Relaxed crystal structures

NiRu3Sb8 (P2/m), relaxed in r2SCAN:
{"group": "P2/m", "cell": {"a": 5.875, "b": 3.302, "c": 13.268, "beta": 90.06}, "sites": [["Ni", "1a", 0, 0, 0], ["Ru", "1c", 0, 0, 0.5], ["Ru", "2n", 0.4975, 0.5, 0.2458], ["Sb", "2m", 0.1837, 0, 0.8218], ["Sb", "2m", 0.1875, 0, 0.3199], ["Sb", "2n", 0.3049, 0.5, 0.0674], ["Sb", "2n", 0.3158, 0.5, 0.5719]]}

Ni9Sb8 (P-6m2), relaxed in r2SCAN:
{"group": "P-6m2", "cell": {"a": 7.955, "c": 5.16}, "sites": [["Ni", "1a", 0, 0, 0], ["Ni", "6n", 0.8323, 0.1677, 0.2496], ["Ni", "2h", "1/3", "2/3", 0.2585], ["Sb", "1b", 0, 0, 0.5], ["Sb", "3k", 0.5018, 0.4982, 0.5], ["Sb", "3j", 0.1764, 0.8236, 0], ["Sb", "1e", "2/3", "1/3", 0]]}

NiPt4Sb4 (P63/mmc), relaxed in r2SCAN:
{"group": "P6_3/mmc", "cell": {"a": 8.504, "c": 5.55}, "sites": [["Pt", "2a", 0, 0, 0], ["Pt", "6g", 0.5, 0, 0], ["Sb", "2c", "1/3", "2/3", 0.25], ["Sb", "6h", 0.8378, 0.6756, 0.25], ["Ni", "2d", "1/3", "2/3", 0.75]]}

La2Ni3CuSb4 (P-4m2), relaxed in r2SCAN:
{"group": "P-4m2", "cell": {"a": 4.523, "c": 10.036}, "sites": [["La", "2g", 0, 0.5, 0.2413], ["Ni", "1a", 0, 0, 0], ["Cu", "1b", 0.5, 0.5, 0], ["Ni", "2g", 0, 0.5, 0.6178], ["Sb", "1c", 0.5, 0.5, 0.5], ["Sb", "1d", 0, 0, 0.5], ["Sb", "2g", 0, 0.5, 0.87]]}

La2Ni3PdSb4 (P-4m2), relaxed in r2SCAN:
{"group": "P-4m2", "cell": {"a": 4.561, "c": 10.041}, "sites": [["La", "2g", 0, 0.5, 0.2446], ["Ni", "1a", 0, 0, 0], ["Pd", "1b", 0.5, 0.5, 0], ["Ni", "2g", 0, 0.5, 0.6152], ["Sb", "1c", 0.5, 0.5, 0.5], ["Sb", "1d", 0, 0, 0.5], ["Sb", "2g", 0, 0.5, 0.8661]]}

La2Ni3PdSb4 (P4/nmm), relaxed in r2SCAN:
{"group": "P4/nmm", "origin": 2, "cell": {"a": 4.552, "c": 20.1}, "sites": [["La", "2c", 0.25, 0.25, 0.117], ["La", "2c", 0.25, 0.25, 0.627], ["Ni", "2a", 0.75, 0.25, 0], ["Pd", "2b", 0.75, 0.25, 0.5], ["Ni", "2c", 0.25, 0.25, 0.8122], ["Ni", "2c", 0.25, 0.25, 0.3037], ["Sb", "4f", 0.75, 0.25, 0.2452], ["Sb", "2c", 0.25, 0.25, 0.9385], ["Sb", "2c", 0.25, 0.25, 0.4281]]}

La2Ni3PdSb4 (P-4m2), relaxed in r2SCAN:
{"group": "P-4m2", "cell": {"a": 4.449, "c": 10.757}, "sites": [["La", "2g", 0, 0.5, 0.2558], ["Ni", "1a", 0, 0, 0], ["Pd", "1b", 0.5, 0.5, 0], ["Ni", "1c", 0.5, 0.5, 0.5], ["Ni", "1d", 0, 0, 0.5], ["Sb", "2g", 0, 0.5, 0.6076], ["Sb", "2g", 0, 0.5, 0.8787]]}

La2Ni3PdSb4 (Pccm), relaxed in r2SCAN:
{"group": "Pccm", "cell": {"a": 6.468, "b": 10.004, "c": 6.442}, "sites": [["La", "4q", 0.2532, 0.2445, 0], ["Ni", "2e", 0, 0, 0.25], ["Pd", "2f", 0.5, 0, 0.25], ["Ni", "4q", 0.248, 0.6159, 0], ["Sb", "2g", 0, 0.5, 0.25], ["Sb", "2h", 0.5, 0.5, 0.25], ["Sb", "4q", 0.2317, 0.8677, 0]]}
